Relaxed point defects in KHoTe2 (R-3m)

Each is one defect in a periodic cell, named by the atoms that it adds and removes. Nearby atoms may have rearranged, and its site needn't be the most stable one. Unless it was free, the lattice is the bulk crystal's, which may come from another functional.

K in place of one Ho atom (Ho11K13Te24, charge -2), relaxed in r2SCAN+rVV10:
48
Lattice="-8.8701 2.5606 -8.0996 -2.2175 -8.962 -8.0996 -11.0876 1.2803 8.0996" pbc="T T T"
Ho -11.083 -3.847 -12.153
Te -6.684 -6.395 -10.459
Te -8.876 -2.596 -10.459
Te -11.089 -6.405 -10.432
Te -13.262 -2.563 -10.447
K -17.76 -5.117 -8.154
K -13.281 -5.128 -8.051
K -8.906 -5.143 -8.054
K -4.523 -5.105 -8.07
K -6.682 -1.368 -8.068
K -15.422 -1.221 -8.062
K -11.054 -1.197 -8.138
Te -8.682 -7.778 -5.847
Te -19.952 -3.84 -5.775
Te -15.536 -3.832 -5.785
Te -11.073 -3.632 -5.847
Te -4.401 -7.692 -5.747
Te -6.66 -3.847 -5.733
Te -13.286 0.008 -5.723
Te -8.862 0.031 -5.746
Ho -15.486 -6.389 -4.075
K -11.085 -6.403 -4.053
Ho -17.745 -2.566 -4.061
Ho -13.283 -2.596 -4.052
Ho -4.433 -2.562 -4.053
Ho -15.54 1.313 -4.053
Ho -6.653 1.283 -4.054
Ho -6.686 -6.417 -4.031
Ho -8.897 -2.585 -4.031
Ho -11.079 1.283 -4.045
Te -15.537 -1.291 -2.384
Te -2.207 -1.277 -2.372
Te -13.49 -5.03 -2.259
Te -11.084 -1.265 -2.32
Te -6.631 -1.247 -2.347
Te -17.75 2.348 -2.258
Te -13.286 2.55 -2.32
Te -8.681 -5.014 -2.241
K -13.266 -7.662 -0.052
K -11.091 -3.865 -0.058
K -13.4 -0.061 -0.044
K -4.343 -0.018 -0.036
K -8.863 0.022 0.05
Te -11.272 1.171 2.237
Te -13.322 -2.597 2.34
Te -8.87 -2.578 2.315
Te -15.56 1.279 2.34
Ho -11.058 -1.258 4.027

Ho in place of one Te atom (Ho13K12Te23, charge +1, atomic moments summing to 1.9 μB), relaxed in r2SCAN+rVV10:
48
Lattice="-8.8701 2.5606 -8.0996 -2.2175 -8.962 -8.0996 -11.0876 1.2803 8.0996" pbc="T T T"
K -11.088 -6.395 -16.156
Te -13.174 -5.187 -13.617
Ho -11.112 -3.314 -12.241
Ho -11.015 -6.36 -11.383
Te -6.612 -6.431 -10.392
Te -13.32 -2.497 -10.411
Te -8.875 -2.508 -10.392
K -4.407 -5.153 -8.053
K -17.821 -5.082 -8.059
K -13.324 -5.099 -8.096
K -8.859 -5.113 -8.061
K -6.663 -1.246 -8.051
K -11.05 -1.222 -8.037
Te -13.523 -0.125 -5.88
Te -8.851 -7.696 -5.757
Te -11.09 -3.816 -5.756
Te -15.579 -3.867 -5.741
Te -6.644 -3.836 -5.75
Te -20.074 -3.907 -5.518
Te -8.861 0.143 -5.525
Ho -11.066 -6.39 -4.072
Ho -11.504 1.036 -4.133
Ho -6.212 0.996 -4.141
Ho -15.446 -6.409 -4.047
Ho -6.66 -6.395 -4.039
Ho -17.766 -2.574 -3.992
Ho -13.365 -2.625 -4.042
Ho -8.868 -2.569 -4.039
Ho -4.414 -2.549 -4.046
Ho -15.608 1.262 -4.042
Te -8.886 -5.129 -2.351
Te -13.285 -5.138 -2.327
Te -11.101 -1.361 -2.339
Te -15.543 -1.291 -2.314
Te -6.604 -1.326 -2.31
Te -2.204 -1.271 -2.337
Te -17.747 2.582 -2.324
Te -13.377 2.589 -2.342
K -13.196 0.064 -0.155
K -11.092 -3.936 0.046
K -6.779 -3.919 -0.03
K -8.863 -0.024 0.004
K -4.368 0.01 0.062
Te -13.259 -2.319 2.17
Te -15.291 1.2 2.173
Te -11.041 1.308 2.325
Te -8.918 -2.594 2.358
Ho -11.057 -1.209 4.051

Ho in place of one Te atom (Ho13K12Te23, charge +3, atomic moments summing to 1.4 μB), loosely relaxed in r2SCAN+rVV10:
48
Lattice="-8.8701 2.5606 -8.0996 -2.2175 -8.962 -8.0996 -11.0876 1.2803 8.0996" pbc="T T T"
Ho -10.743 -3.125 -12.37
Ho -11.94 -5.91 -11.553
Te -13.098 -2.821 -10.554
Te -6.581 -6.39 -10.305
Te -8.768 -2.415 -10.346
K -15.642 -1.484 -8.197
K -17.739 -5.141 -8.056
K -8.885 -5.123 -8.101
K -11.043 -1.272 -8.062
K -6.617 -1.197 -8.004
K -13.367 -5.007 -7.878
Te -13.614 -0.261 -5.969
Te -4.376 -7.666 -5.874
Te -8.851 -7.726 -5.791
Te -15.642 -3.906 -5.684
Te -11.056 -3.803 -5.729
Te -6.632 -3.788 -5.747
Te -20.109 -3.934 -5.447
Te -8.888 0.196 -5.424
Ho -11.564 0.632 -4.261
Ho -6.648 -6.389 -4.194
Ho -11.044 -6.393 -4.078
Ho -15.581 1.241 -4.11
Ho -15.482 -6.439 -3.957
Ho -13.405 -2.748 -4.007
Ho -8.848 -2.617 -3.974
Ho -4.406 -2.543 -4.029
Ho -17.712 -2.55 -3.921
Ho -6.418 1.153 -3.853
Te -12.966 2.577 -2.475
Te -8.821 -5.215 -2.379
Te -13.266 -5.201 -2.287
Te -11.151 -1.458 -2.27
Te -2.184 -1.33 -2.309
Te -15.484 -1.231 -2.316
Te -17.618 2.594 -2.324
Te -6.607 -1.393 -2.248
K -13.281 0.219 -0.109
K -11.054 -3.997 0.048
K -15.448 -3.743 0.009
K -4.41 -0.062 0.015
K -8.887 -0.03 -0.016
K -19.899 3.769 0.009
Te -13.234 -2.161 2.149
Te -11.054 1.349 2.337
Te -8.907 -2.611 2.359
Te -15.488 1.289 2.402
Ho -10.964 -1.105 4.073

Ho in place of one Te atom (Ho13K12Te23, charge +5), loosely relaxed in r2SCAN+rVV10:
48
Lattice="-8.8701 2.5606 -8.0996 -2.2175 -8.962 -8.0996 -11.0876 1.2803 8.0996" pbc="T T T"
Ho -11.01 -3.127 -12.328
Ho -11.193 -6.384 -12.01
Te -13.238 -2.65 -10.456
Te -8.906 -2.539 -10.37
Te -6.652 -6.434 -10.35
K -17.708 -5.141 -8.091
K -11.108 -1.263 -8.074
K -8.786 -5.067 -7.969
K -13.421 -5.036 -7.948
Te -13.664 -0.216 -5.946
Te -8.847 -7.701 -5.759
Te -15.632 -3.876 -5.67
Te -11.087 -3.808 -5.748
Te -6.61 -3.806 -5.691
Te -4.306 -7.74 -5.578
Te -8.86 0.177 -5.482
Te -20.111 -3.94 -5.425
Ho -11.728 0.886 -4.319
Ho -6.039 0.971 -4.152
Ho -11.079 -6.399 -4.074
Ho -15.39 -6.409 -3.968
Ho -6.744 -6.36 -4.035
Ho -13.381 -2.685 -4.016
Ho -8.883 -2.66 -4.004
Ho -15.652 1.275 -4.03
Ho -4.423 -2.555 -3.947
Ho -17.67 -2.518 -3.872
Te -11.069 -1.242 -2.388
Te -13.212 2.569 -2.415
Te -8.912 -5.158 -2.325
Te -13.254 -5.13 -2.275
Te -2.207 -1.279 -2.286
Te -15.482 -1.248 -2.275
Te -6.672 -1.247 -2.309
Te -17.699 2.601 -2.28
K -13.153 0.123 -0.17
K -6.825 -3.97 -0.078
K -15.495 -3.803 0.023
K -11.08 -3.827 0.007
K -17.717 0.016 0.033
K -4.428 -0.029 0.031
K -8.865 -0.143 0.137
Te -13.267 -2.197 2.196
Te -15.24 1.151 2.227
Te -11.046 1.313 2.343
Te -8.945 -2.635 2.421
Ho -11.012 -1.146 4.126
K -11.056 1.275 8.064

Ho in place of one Te atom (Ho13K12Te23, charge -1), relaxed in r2SCAN+rVV10:
48
Lattice="-8.8701 2.5606 -8.0996 -2.2175 -8.962 -8.0996 -11.0876 1.2803 8.0996" pbc="T T T"
K -11.078 -6.387 -16.164
Ho -11.171 -3.303 -12.171
Ho -10.863 -6.278 -11.524
Te -6.62 -6.418 -10.38
Te -13.377 -2.462 -10.355
Te -8.871 -2.526 -10.379
K -17.803 -5.092 -8.063
K -13.31 -5.105 -8.141
K -15.655 -1.357 -8.095
K -8.848 -5.11 -8.046
K -4.412 -5.143 -8.046
K -6.661 -1.253 -8.046
K -11.061 -1.231 -8.041
Te -8.863 -7.691 -5.762
Te -6.668 -3.852 -5.75
Te -11.093 -3.829 -5.763
Te -13.491 -0.101 -5.833
Te -15.564 -3.867 -5.742
Te -20.034 -3.89 -5.567
Te -4.289 -7.724 -5.541
Te -8.834 0.147 -5.545
Ho -15.495 -6.429 -4.06
Ho -11.081 -6.396 -4.064
Ho -4.399 -2.538 -4.053
Ho -6.227 0.939 -4.073
Ho -11.442 1.074 -4.126
Ho -6.632 -6.397 -4.019
Ho -17.78 -2.584 -4.015
Ho -13.36 -2.636 -4.041
Ho -8.853 -2.544 -4.023
Ho -15.619 1.274 -4.039
Te -13.298 -5.146 -2.32
Te -8.889 -5.13 -2.345
Te -11.114 -1.352 -2.346
Te -6.605 -1.391 -2.254
Te -15.549 -1.294 -2.321
Te -2.195 -1.265 -2.317
Te -17.763 2.58 -2.316
Te -13.378 2.569 -2.345
K -13.221 0.046 -0.144
K -11.094 -3.913 0.041
K -8.861 -0.018 -0.036
K -4.381 0.006 0.056
Te -15.321 1.204 2.145
Te -13.27 -2.348 2.15
Te -11.056 1.297 2.309
Te -8.915 -2.584 2.36
Ho -11.098 -1.24 4.043

Ho in place of one Te atom (Ho13K12Te23, charge -3), loosely relaxed in r2SCAN+rVV10:
48
Lattice="-8.8701 2.5606 -8.0996 -2.2175 -8.962 -8.0996 -11.0876 1.2803 8.0996" pbc="T T T"
Ho -11.155 -3.766 -12.694
Te -9.076 -2.801 -10.467
Te -13.158 -2.731 -10.475
Te -6.74 -6.415 -10.419
Ho -11.328 -5.299 -10.14
K -17.685 -5.17 -8.142
K -15.483 -1.297 -8.105
K -11.101 -1.306 -8.056
K -6.673 -1.345 -8.134
K -8.647 -5.166 -7.84
K -13.553 -5.133 -7.712
Te -4.566 -7.706 -6.028
Te -19.868 -3.883 -5.864
Te -8.845 -0.067 -5.85
Te -11.084 -3.887 -5.765
Te -13.259 0.009 -5.755
Te -8.876 -7.732 -5.731
Te -15.589 -3.813 -5.66
Te -6.596 -3.824 -5.717
Ho -6.569 -6.438 -4.098
Ho -6.749 1.289 -4.077
Ho -10.903 1.395 -4.121
Ho -15.567 -6.449 -3.992
Ho -11.079 -6.444 -4.012
Ho -8.862 -2.566 -4.048
Ho -4.39 -2.603 -4.01
Ho -17.795 -2.549 -4.017
Ho -13.258 -2.528 -4.026
Ho -15.439 1.285 -4.01
Te -11.033 -1.204 -2.359
Te -13.299 -5.116 -2.322
Te -8.813 -5.145 -2.343
Te -15.508 -1.275 -2.316
Te -6.68 -1.277 -2.341
Te -2.21 -1.325 -2.27
Te -17.723 2.513 -2.309
Te -13.122 2.597 -2.33
K -4.535 -0.068 -0.051
K -13.283 0.097 -0.057
K -15.525 -3.817 -0.05
K -11.044 -3.796 -0.024
K -8.884 0.084 -0.008
K -19.928 3.816 -0.026
Te -13.325 -2.375 2.186
Te -8.843 -2.557 2.387
Te -11.107 1.209 2.429
Te -15.557 1.275 2.354
Ho -11.121 -1.378 4.099

Ho in place of one Te atom (Ho13K12Te23, charge +2, atomic moments summing to 1 μB), relaxed in r2SCAN+rVV10:
48
Lattice="-8.8701 2.5606 -8.0996 -2.2175 -8.962 -8.0996 -11.0876 1.2803 8.0996" pbc="T T T"
K -11.083 -6.396 -16.174
Te -13.163 -5.199 -13.618
Ho -10.996 -3.343 -12.224
Ho -11.268 -6.493 -11.377
Te -6.565 -6.407 -10.374
Te -13.273 -2.555 -10.428
Te -8.831 -2.479 -10.377
K -17.799 -5.092 -8.067
K -8.877 -5.123 -8.109
K -4.389 -5.127 -8.052
K -11.043 -1.233 -8.055
K -6.633 -1.241 -8.052
K -13.354 -5.079 -8.047
Te -13.581 -0.164 -5.92
Te -8.838 -7.69 -5.763
Te -11.08 -3.807 -5.762
Te -15.591 -3.863 -5.739
Te -6.64 -3.832 -5.749
Te -20.086 -3.913 -5.518
Te -8.869 0.162 -5.519
Ho -11.606 0.975 -4.254
Ho -11.059 -6.385 -4.084
Ho -6.186 1.11 -4.115
Ho -15.419 -6.406 -4.027
Ho -6.669 -6.382 -4.04
Ho -13.367 -2.657 -4.038
Ho -17.734 -2.557 -3.972
Ho -8.864 -2.582 -4.037
Ho -4.421 -2.555 -4.019
Ho -15.633 1.274 -4.042
Te -8.889 -5.131 -2.352
Te -11.105 -1.307 -2.372
Te -13.331 2.56 -2.378
Te -13.263 -5.137 -2.314
Te -15.514 -1.274 -2.316
Te -6.626 -1.265 -2.325
Te -2.202 -1.271 -2.324
Te -17.732 2.602 -2.316
K -6.79 -3.924 -0.075
K -13.2 0.064 -0.128
K -11.089 -3.906 0.036
K -4.373 0.016 0.045
K -8.858 -0.06 0.05
Te -13.261 -2.337 2.225
Te -15.313 1.206 2.231
Te -11.038 1.31 2.324
Te -8.921 -2.607 2.362
Ho -11.039 -1.186 4.071

Ho in place of one Te atom (Ho13K12Te23, charge +4, atomic moments summing to 0.9 μB), loosely relaxed in r2SCAN+rVV10:
48
Lattice="-8.8701 2.5606 -8.0996 -2.2175 -8.962 -8.0996 -11.0876 1.2803 8.0996" pbc="T T T"
Ho -10.655 -3.005 -12.256
Ho -12.101 -5.804 -11.929
Te -13.096 -2.858 -10.596
Te -6.603 -6.438 -10.293
Te -8.7 -2.358 -10.247
K -15.653 -1.486 -8.195
K -17.68 -5.155 -8.094
K -11.076 -1.27 -8.058
K -8.835 2.482 -8.08
K -8.791 -5.061 -8.021
K -13.388 -4.981 -7.881
Te -4.54 -7.533 -6.109
Te -13.625 -0.291 -5.958
Te -8.891 -7.728 -5.822
Te -15.683 -3.917 -5.664
Te -11.06 -3.784 -5.729
Te -6.626 -3.734 -5.74
Te -20.223 -3.962 -5.279
Te -8.912 0.289 -5.294
Ho -6.691 -6.364 -4.252
Ho -11.606 0.498 -4.159
Ho -11.048 -6.385 -4.077
Ho -15.599 1.244 -4.14
Ho -13.432 -2.786 -4.007
Ho -8.859 -2.638 -3.957
Ho -4.371 -2.571 -4.033
Ho -6.257 1.055 -3.965
Ho -15.441 -6.44 -3.937
Ho -17.701 -2.555 -3.851
Te -12.904 2.597 -2.533
Te -8.817 -5.222 -2.381
Te -13.264 -5.214 -2.268
Te -6.611 -1.38 -2.273
Te -2.184 -1.34 -2.303
Te -15.465 -1.194 -2.324
Te -17.594 2.618 -2.313
Te -11.157 -1.566 -2.199
K -13.232 0.227 -0.139
K -15.432 -3.632 -0.04
K -4.471 -0.14 -0.003
K -11.071 -4.092 0.105
K -8.917 -0.175 0.059
K -17.657 0.139 0.118
Te -13.198 -2.146 2.149
Te -15.38 1.25 2.348
Te -11.044 1.364 2.328
Te -8.939 -2.664 2.394
Ho -10.939 -1.064 4.092

Ho in place of one K atom (Ho13K11Te24, charge +2), relaxed in r2SCAN+rVV10:
48
Lattice="-8.8701 2.5606 -8.0996 -2.2175 -8.962 -8.0996 -11.0876 1.2803 8.0996" pbc="T T T"
Ho -11.084 -3.833 -12.228
Te -11.087 -6.401 -10.559
Te -6.715 -6.38 -10.483
Te -13.306 -2.612 -10.51
Te -8.882 -2.628 -10.485
K -13.28 -5.166 -8.103
K -17.597 -5.123 -8.103
K -8.919 -5.149 -8.094
K -4.479 -5.044 -8.101
K -11.164 -1.405 -8.099
K -6.609 -1.359 -8.101
Te -4.332 -7.75 -6.01
Te -20.06 -3.898 -6.015
Te -8.879 0.12 -6.009
Te -6.648 -3.841 -5.766
Te -8.926 -7.7 -5.692
Te -15.48 -3.869 -5.692
Te -11.132 -3.882 -5.691
Te -13.345 -0.022 -5.737
Ho -6.673 -6.396 -4.096
Ho -17.721 -2.552 -4.072
Ho -8.873 -2.583 -4.095
Ho -11.081 1.284 -4.137
Ho -6.643 1.281 -4.129
Ho -15.533 -6.403 -3.973
Ho -11.095 -6.407 -3.967
Ho -4.456 -2.573 -4.03
Ho -13.303 -2.54 -4.007
Ho -15.505 1.272 -4.007
Te -8.831 -5.102 -2.365
Te -6.695 -1.254 -2.411
Te -11.045 -1.241 -2.412
Te -13.251 2.576 -2.411
Te -15.529 -1.284 -2.337
Te -13.298 -5.244 -2.093
Te -2.116 -1.224 -2.086
Te -17.844 2.626 -2.092
K -6.653 -3.842 -0.002
K -11.013 -3.72 -0.006
K -13.258 0.025 -0.009
K -8.897 0.042 0
K -4.58 -0.002 0
Ho -0.001 -0.001 -0.002
Te -13.294 -2.496 2.381
Te -8.872 -2.515 2.407
Te -15.461 1.256 2.381
Te -11.091 1.278 2.456
Ho -11.093 -1.29 4.125

Te in place of one Ho atom (Ho22K23Te47, charge +1), relaxed in r2SCAN+rVV10:
92
Lattice="-13.3051 2.5606 -8.0996 -11.0876 -11.5226 0 -13.3051 5.1211 8.0996" pbc="T T T"
K -24.392 -8.95 -8.082
Te -26.616 -7.681 -5.754
Te -22.173 -7.681 -5.755
Te -24.39 -3.836 -5.751
Te -19.96 -3.838 -5.752
Te -17.745 0.001 -5.751
Te -13.303 0 -5.753
Te -15.516 -3.845 -5.75
Ho -17.746 -10.238 -4.055
Ho -24.39 -6.403 -4.053
Ho -19.955 -6.398 -4.05
Ho -26.607 -2.568 -4.056
Ho -22.169 -2.564 -4.051
Ho -28.819 -6.401 -4.049
Ho -15.527 -6.397 -4.046
Ho -17.742 -2.563 -4.05
Ho -13.305 -2.559 -4.046
Ho -19.952 1.278 -4.043
Ho -15.52 1.277 -4.05
Ho -11.088 1.282 -4.049
Te -19.952 -8.962 -2.348
Te -15.521 -8.972 -2.335
Te -31.048 -5.108 -2.332
Te -26.611 -5.119 -2.347
Te -22.178 -5.116 -2.349
Te -17.737 -5.122 -2.347
Te -13.305 -5.128 -2.346
Te -28.817 -1.278 -2.329
Te -24.398 -1.277 -2.336
Te -19.96 -1.276 -2.349
Te -15.525 -1.284 -2.345
Te -11.08 -1.282 -2.345
Te -6.65 -1.278 -2.337
Te -22.177 2.567 -2.347
Te -17.741 2.564 -2.348
Te -13.305 2.562 -2.345
K -22.161 -7.671 -0.026
K -17.736 -7.675 -0.004
K -13.296 -7.678 0.001
K -8.872 -7.675 0.006
K -33.26 -3.839 0.025
K -28.821 -3.844 0.011
K -24.395 -3.843 -0.015
K -19.957 -3.835 -0.016
K -15.52 -3.845 -0.004
K -11.093 -3.845 -0.003
K -6.659 -3.844 0.006
K -31.045 0.001 0.017
K -26.604 0.003 0.017
K -22.174 0.003 -0.009
K -17.74 0.002 -0.02
K -13.307 -0.017 -0.022
K -8.874 0.005 -0.014
K -4.435 -0.007 0.011
K -28.842 3.828 0.023
K -24.386 3.837 0.021
K -19.953 3.837 0.002
K -15.533 3.844 -0.018
Te -19.952 -6.394 2.348
Te -15.52 -6.402 2.347
Te -31.041 -2.562 2.35
Te -26.601 -2.563 2.338
Te -22.183 -2.563 2.333
Te -17.747 -2.547 2.34
Te -8.869 -2.55 2.335
Te -24.389 1.279 2.346
Te -19.952 1.265 2.337
Te -6.656 1.278 2.337
Te -22.172 5.116 2.347
Te -24.39 -6.443 2.385
Te -13.307 -2.559 2.351
Te -15.49 1.298 2.391
Te -11.124 1.302 2.385
Te -17.739 5.116 2.352
Ho -17.727 -5.123 4.044
Ho -22.183 2.56 4.05
Ho -8.816 2.562 4.048
Ho -26.633 -5.08 4.05
Ho -22.15 -5.077 4.05
Ho -24.394 -1.273 4.057
Ho -19.968 -1.28 4.06
Ho -15.547 -1.325 4.054
Ho -11.062 -1.323 4.05
Ho -17.794 2.559 4.055
Te -13.303 2.56 4.053
Te -13.305 0.041 5.717
Te -15.489 3.818 5.716
Te -11.115 3.825 5.715
Te -19.948 -3.854 5.764
Te -24.392 -3.843 5.751
Te -22.177 0 5.754
Te -17.746 -0.006 5.755

One K vacancy (Ho23K22Te46, charge -1), relaxed in r2SCAN+rVV10:
91
Lattice="-13.3051 2.5606 -8.0996 -11.0876 -11.5226 0 -13.3051 5.1211 8.0996" pbc="T T T"
Te -19.973 -3.851 -5.765
Te -24.393 -3.841 -5.751
Te -15.525 -3.829 -5.764
Te -26.594 -7.699 -5.733
Te -22.206 -7.7 -5.739
Te -17.752 -0.001 -5.748
Te -13.309 0.021 -5.73
Ho -28.809 -6.42 -4.055
Ho -24.398 -6.424 -4.058
Ho -19.991 -6.424 -4.063
Ho -15.527 -6.399 -4.059
Ho -22.177 -2.567 -4.051
Ho -17.748 -2.567 -4.056
Ho -13.304 -2.539 -4.054
Ho -15.513 1.284 -4.056
Ho -11.106 1.286 -4.055
Ho -6.654 1.279 -4.051
Ho -26.609 -2.569 -4.048
Ho -19.962 1.292 -4.047
Te -15.522 -8.958 -2.355
Te -17.752 -5.128 -2.357
Te -19.953 -8.969 -2.338
Te -31.049 -5.122 -2.347
Te -26.61 -5.116 -2.336
Te -22.18 -5.116 -2.341
Te -13.309 -5.131 -2.347
Te -28.827 -1.281 -2.348
Te -24.391 -1.276 -2.347
Te -19.963 -1.277 -2.347
Te -15.538 -1.291 -2.34
Te -11.081 -1.287 -2.333
Te -6.642 -1.277 -2.337
Te -22.19 2.569 -2.34
Te -17.749 2.555 -2.332
Te -13.311 2.558 -2.322
K -13.258 -7.765 -0.001
K -8.917 -7.765 -0.004
K -22.171 -7.683 -0.006
K -17.732 -7.687 -0.005
K -15.523 -3.854 -0.007
K -11.094 -3.852 -0.003
K -33.356 -3.842 -0.004
K -28.835 -3.841 -0.003
K -24.39 -3.831 0.003
K -19.958 -3.838 -0.008
K -6.654 -3.841 0.002
K -31.046 -0.002 -0.003
K -26.607 0.01 0.001
K -22.178 0.012 0.006
K -17.743 -0.004 0.006
K -13.311 -0.01 -0.005
K -8.865 -0.001 0.001
K -4.344 0 0.002
K -19.968 3.846 0.004
K -15.529 3.841 0.005
K -28.783 3.922 0.003
K -24.442 3.923 -0.001
Te -24.39 -6.4 2.321
Te -19.951 -6.397 2.33
Te -15.51 -6.411 2.339
Te -31.058 -2.565 2.336
Te -26.619 -2.555 2.332
Te -22.163 -2.552 2.339
Te -17.738 -2.566 2.346
Te -13.308 -2.566 2.346
Te -8.873 -2.562 2.346
Te -24.392 1.289 2.347
Te -15.52 1.274 2.339
Te -11.09 1.273 2.334
Te -6.65 1.28 2.345
Te -17.746 5.126 2.336
Te -19.948 1.287 2.356
Te -22.178 5.115 2.354
Ho -17.737 -5.134 4.045
Ho -15.523 -1.275 4.049
Ho -11.091 -1.273 4.047
Ho -26.594 -5.128 4.054
Ho -22.187 -5.127 4.054
Ho -24.397 -1.303 4.053
Ho -19.953 -1.274 4.055
Ho -22.173 2.556 4.058
Ho -17.709 2.581 4.062
Ho -13.302 2.582 4.056
Ho -8.891 2.577 4.052
Te -24.392 -3.864 5.728
Te -19.948 -3.84 5.746
Te -13.307 -0.001 5.749
Te -15.493 3.858 5.738
Te -11.105 3.855 5.731
Te -22.176 -0.013 5.763
Te -17.727 0.008 5.763
